Relaxed surfaces of Sc5N4 (C2/m)

Miller indices refer to the conventional cell with roughly a = 10.6 Å, b = 3.2 Å, c = 7.8 Å, beta = 119.5°. A slab's termination, or an adsorbate's site, needn't be the most stable one. Unless it was free, the lattice is the bulk crystal's, which may come from another functional.

A (31-2) slab (20 N and 25 Sc atoms), relaxed in r2SCAN:
45
Lattice="7.1256 0 0 -0.0441 7.1512 0 0 0 24.1487" pbc="T T F"
Sc 5.623 4.395 7.433
N 2.145 0.715 7.576
Sc 4.159 1.415 7.61
Sc 1.495 2.902 7.64
N 3.572 3.567 7.577
N 0.651 4.989 7.582
N 4.971 6.417 7.588
Sc 0.036 7.034 7.624
Sc 2.814 5.717 7.653
Sc 4.934 6.51 9.727
Sc 2.134 0.709 9.834
N 4.301 1.432 9.783
N 1.416 2.862 9.783
Sc 3.511 3.574 9.824
Sc 0.739 4.998 9.842
N 2.841 5.708 9.799
N 7.072 7.136 9.786
Sc 6.464 2.051 9.884
Sc 4.246 1.506 11.976
N 2.17 0.697 12.075
N 6.399 2.121 12.069
Sc 1.432 2.846 12.074
N 3.591 3.571 12.08
N 0.695 4.995 12.074
Sc 2.78 5.704 12.065
Sc 0.04 7.139 12.084
Sc 5.744 4.186 12.173
Sc 2.125 0.694 14.307
Sc 6.479 2.118 14.325
Sc 3.526 3.641 14.265
Sc 0.73 4.983 14.314
N 1.449 2.83 14.366
N 5.689 4.26 14.366
N 2.874 5.707 14.363
Sc 5.012 6.333 14.421
N -0.021 7.135 14.35
Sc 1.369 2.79 16.509
Sc 5.831 4.276 16.538
Sc 2.784 5.809 16.525
Sc 0.006 7.126 16.496
N 2.213 0.703 16.567
N 6.418 2.125 16.572
N 0.719 4.977 16.573
N 4.974 6.426 16.561
Sc 4.367 1.297 16.715

A (001) slab (8 N and 10 Sc atoms), relaxed in r2SCAN:
18
Lattice="3.1978 0 0 -1.5989 5.3041 0 0 0 27.0014" pbc="T T F"
Sc 0 2.997 7.536
N 1.599 4.24 8.104
Sc 1.599 0.407 8.76
N 0 1.895 9.368
Sc 1.599 3.347 10.127
N 0 4.817 10.789
Sc 0 0.95 11.379
N 1.599 2.399 12.163
Sc 0 3.744 12.757
Sc 1.599 1.56 14.245
N 0 2.905 14.839
Sc 1.599 4.354 15.623
N 1.599 0.487 16.213
Sc 0 1.957 16.875
N 1.599 3.409 17.634
Sc 0 4.898 18.242
N 0 1.064 18.897
Sc 1.599 2.307 19.465

A (101) slab (20 N and 25 Sc atoms), relaxed in r2SCAN:
45
Lattice="3.1978 0 0 0 16.0402 0 0 0 24.0182" pbc="T T F"
Sc 0 3.465 7.547
N 1.599 4.87 7.508
Sc 0 12.771 7.498
Sc 0 6.526 7.597
N 1.599 8.087 7.579
Sc 0 9.644 7.605
N 1.599 11.297 7.581
N 1.599 14.435 7.555
Sc 0 15.851 7.556
N 0 0 9.698
N 0 3.238 9.685
Sc 1.599 8.037 9.739
Sc 1.599 1.657 9.776
Sc 1.599 4.867 9.757
N 0 6.472 9.759
N 0 9.682 9.782
Sc 1.599 11.154 9.786
Sc 1.599 14.576 9.817
Sc 0 3.218 11.904
Sc 0 0.044 12.009
N 1.599 1.659 11.985
N 1.599 4.86 12.009
Sc 0 6.319 11.981
Sc 0 9.809 12.037
N 1.599 11.268 12.009
N 1.599 14.469 12.033
Sc 0 12.91 12.114
Sc 1.599 1.552 14.201
Sc 1.599 4.974 14.232
N 0 6.446 14.236
Sc 1.599 14.471 14.242
N 0 0.088 14.32
Sc 1.599 8.091 14.279
N 0 9.656 14.259
Sc 1.599 11.261 14.261
N 0 12.89 14.333
N 1.599 4.831 16.437
Sc 0 6.484 16.413
N 1.599 8.041 16.44
Sc 0 9.602 16.422
Sc 0 0.277 16.462
N 1.599 1.693 16.463
Sc 0 3.357 16.52
N 1.599 11.258 16.51
Sc 0 12.663 16.472

A (201) slab (16 N and 20 Sc atoms), relaxed in r2SCAN:
36
Lattice="3.1978 0 0 1.5989 11.46 0 0 0 26.8485" pbc="T T F"
Sc 3.198 1.099 7.518
N 3.198 11.181 7.809
Sc 1.599 9.561 8.09
N 3.198 8.137 8.467
Sc 1.599 6.533 8.788
N 3.198 5.022 9.081
Sc 1.599 3.493 9.285
N 3.198 1.78 9.546
Sc 1.599 0.365 9.971
Sc 3.198 8.421 10.647
N 1.599 6.989 10.935
Sc 3.198 5.343 11.187
N 1.599 3.824 11.511
Sc 3.198 2.257 11.804
N 1.599 0.66 12.148
Sc 1.599 10.606 12.556
N 3.198 8.983 12.793
Sc 1.599 7.568 13.13
Sc 1.599 4.127 13.718
N 3.198 2.712 14.055
Sc 1.599 1.089 14.293
N 1.599 11.035 14.7
Sc 3.198 9.439 15.045
N 1.599 7.871 15.337
Sc 3.198 6.352 15.661
N 1.599 4.707 15.914
Sc 3.198 3.274 16.201
Sc 1.599 11.33 16.878
N 3.198 9.916 17.303
Sc 1.599 8.202 17.564
N 3.198 6.674 17.768
Sc 1.599 5.163 18.061
N 3.198 3.559 18.381
Sc 1.599 2.135 18.758
N 3.198 0.514 19.04
Sc 3.198 10.597 19.33

A (51-3) slab (28 N and 35 Sc atoms), relaxed in r2SCAN:
63
Lattice="7.1256 0 0 -0.7617 9.5638 0 0 0 26.4528" pbc="T T F"
Sc 4.057 8.619 7.514
N 2.176 7.95 7.736
Sc 0.122 7.346 7.9
N 4.976 6.766 8.005
Sc 2.819 6.018 8.3
Sc 5.645 4.753 8.364
N 0.64 5.365 8.379
N 3.579 3.994 8.715
Sc 1.486 3.354 8.922
Sc 4.159 1.974 9.217
N 2.124 1.313 9.387
Sc 0.087 0.533 9.534
N 4.229 9.405 9.542
Sc 2.086 8.736 9.81
N -0.038 8.038 9.93
Sc 4.951 7.386 10.077
N 2.859 6.6 10.372
Sc 0.743 5.93 10.566
Sc 3.518 4.544 10.889
N 1.414 3.856 11.021
Sc 6.463 3.081 11.306
N 4.303 2.444 11.351
Sc 2.144 1.751 11.553
Sc 4.973 0.419 11.73
N -0.02 1.039 11.675
N 2.127 9.233 12.041
Sc 0.037 8.565 12.214
Sc 2.783 7.165 12.536
N 0.696 6.466 12.705
Sc 5.742 5.717 13.003
N 3.595 5.074 13.063
Sc 1.432 4.374 13.226
Sc 4.248 3.031 13.45
N 6.395 3.674 13.39
N 2.168 2.282 13.748
Sc 0.081 1.583 13.917
Sc 2.827 0.183 14.238
N -0.024 9.079 14.411
Sc 5.017 8.329 14.723
N 2.885 7.709 14.778
Sc 0.721 6.997 14.9
Sc 3.527 5.667 15.146
N 5.687 6.304 15.101
N 1.451 4.892 15.431
Sc 6.472 4.204 15.563
Sc 2.121 2.818 15.887
N 0.006 2.148 16.081
Sc 5.038 1.362 16.375
N 2.903 0.71 16.522
Sc 0.778 0.012 16.643
Sc 2.777 8.215 16.919
N 4.999 8.907 16.91
N 0.74 7.435 17.065
Sc 5.831 6.774 17.236
Sc 1.378 5.394 17.53
N 6.411 4.754 17.738
N 2.224 3.383 18.073
Sc 4.345 3.995 18.089
Sc 0.045 2.73 18.153
N 5.014 1.982 18.447
Sc 2.742 1.402 18.553
N 0.688 0.798 18.717
Sc 5.933 0.129 18.939

A (31-1) slab (20 N and 25 Sc atoms), relaxed in r2SCAN:
45
Lattice="7.1256 0 0 2.1085 6.8335 0 0 0 26.4241" pbc="T T F"
Sc 7.42 4.616 7.314
N 7.567 6.554 7.801
Sc 5.515 1.918 8.064
N 5.645 4.233 8.219
Sc 5.613 6.5 8.639
N 3.575 1.903 8.781
Sc 3.639 4.142 9.018
N 3.549 6.386 9.288
Sc 1.503 1.707 9.424
Sc 8.539 6.395 9.693
N 6.44 1.724 10.029
Sc 6.379 3.995 10.374
N 6.407 6.219 10.614
Sc 4.286 1.655 10.885
N 4.277 3.909 11.069
Sc 4.313 6.145 11.353
N 2.126 1.588 11.552
Sc 2.206 3.721 11.886
Sc 7.12 1.598 12.148
N 7.168 3.743 12.474
Sc 7.097 6.01 12.725
N 5.038 1.405 12.96
Sc 5.02 3.665 13.212
N 5.002 5.925 13.464
Sc 2.943 1.32 13.699
N 2.872 3.587 13.95
Sc 2.92 5.732 14.276
Sc 7.834 3.609 14.539
N 7.914 5.742 14.872
Sc 5.727 1.184 15.071
N 5.763 3.42 15.355
Sc 5.754 5.675 15.539
N 3.633 1.111 15.81
Sc 3.661 3.335 16.051
N 3.6 5.605 16.395
Sc 1.501 0.935 16.731
Sc 8.537 5.623 17
N 6.491 0.943 17.136
Sc 6.4 3.187 17.406
N 6.465 5.426 17.643
Sc 4.427 0.83 17.785
N 4.395 3.097 18.205
Sc 4.525 5.412 18.361
N 2.472 0.776 18.623
Sc 2.62 2.714 19.11

A (11-1) slab (16 N and 20 Sc atoms), relaxed in r2SCAN:
36
Lattice="5.5399 0 0 -0.8662 7.0727 0 0 0 26.057" pbc="T T F"
Sc 4.387 2.1 7.565
N 3.577 3.984 7.859
Sc 2.719 5.924 7.917
N 2.83 1.055 8.364
Sc 1.896 3.137 8.774
N 1.069 5.199 8.975
Sc 1.1 0.156 9.151
N -0.005 2.177 9.372
Sc 4.683 4.176 9.728
Sc 3.715 1.227 10.421
N 2.803 3.24 10.698
Sc 1.797 5.239 10.964
N 1.861 0.229 11.238
Sc 0.95 2.27 11.577
N 0.035 4.342 11.857
Sc -0.739 6.423 12.186
N 4.644 1.317 12.43
Sc 3.743 3.303 12.71
Sc 2.779 0.426 13.347
N 1.877 2.412 13.627
Sc 0.854 4.378 13.871
N 0.08 6.459 14.2
Sc 0.032 1.459 14.48
N 4.66 3.5 14.819
Sc 3.858 5.563 15.093
N 3.719 0.489 15.359
Sc 2.807 2.502 15.636
Sc 0.972 6.626 16.329
N 0.987 1.551 16.685
Sc -0.118 3.573 16.906
N 4.587 5.602 17.082
Sc 4.626 0.592 17.283
N 3.692 2.674 17.693
Sc 2.936 4.878 18.14
N 2.079 6.818 18.198
Sc 2.135 1.629 18.492

A (11-4) slab (28 N and 35 Sc atoms), relaxed in r2SCAN:
63
Lattice="5.5399 0 0 1.9027 13.0333 0 0 0 27.7275" pbc="T T F"
Sc 2.435 11.638 7.636
Sc 4.78 9.192 7.65
N 6.401 10.402 7.693
N 3.671 10.485 8.964
N 5.478 7.877 9.126
Sc 1.796 9.08 9.137
N 7.286 12.84 9.1
Sc 3.828 6.585 9.231
Sc 5.561 11.644 9.263
Sc 4.577 1.195 10.469
Sc 2.83 11.721 10.627
N 4.56 5.295 10.703
Sc 6.413 6.546 10.722
N 2.779 7.799 10.656
N 6.499 10.396 10.736
Sc 2.874 4.045 10.793
Sc 4.626 9.102 10.753
N 4.788 12.988 10.777
N 3.728 2.623 12.13
Sc 1.883 9.07 12.227
Sc 2.025 1.312 12.257
Sc 5.533 3.955 12.298
N 1.856 5.197 12.255
Sc 3.702 6.524 12.334
N 5.568 7.814 12.308
N 3.727 10.426 12.297
Sc 5.509 11.689 12.264
N 2.806 -0.001 13.827
N 0.95 2.609 13.833
Sc 6.467 6.471 13.849
Sc 4.546 9.098 13.812
Sc 4.67 1.339 13.878
Sc 2.798 3.905 13.864
N 4.646 5.201 13.894
N 2.79 7.811 13.9
Sc 2.953 11.746 13.915
Sc 1.895 1.286 15.394
Sc 5.603 3.855 15.43
N 3.772 10.418 15.43
N 1.931 13.03 15.42
N 3.741 2.614 15.472
Sc 3.571 6.499 15.471
Sc 1.99 9.155 15.464
Sc 5.616 11.774 15.5
N 1.869 5.187 15.597
Sc 2.723 3.765 16.934
Sc 4.723 1.265 17.005
N 1.036 2.516 17.024
N 2.712 7.856 16.951
N 6.54 10.447 16.992
Sc 2.873 11.742 16.974
N 2.818 0.011 17.072
Sc 4.669 9.123 17.1
Sc 1.02 6.616 17.258
Sc 1.769 1.225 18.496
Sc 1.938 9.2 18.464
N 5.753 8.003 18.628
Sc 5.703 11.763 18.59
N 2.021 12.966 18.602
N 3.828 10.358 18.763
N 6.638 10.442 20.034
Sc 5.065 9.206 20.092
Sc 2.719 11.652 20.077
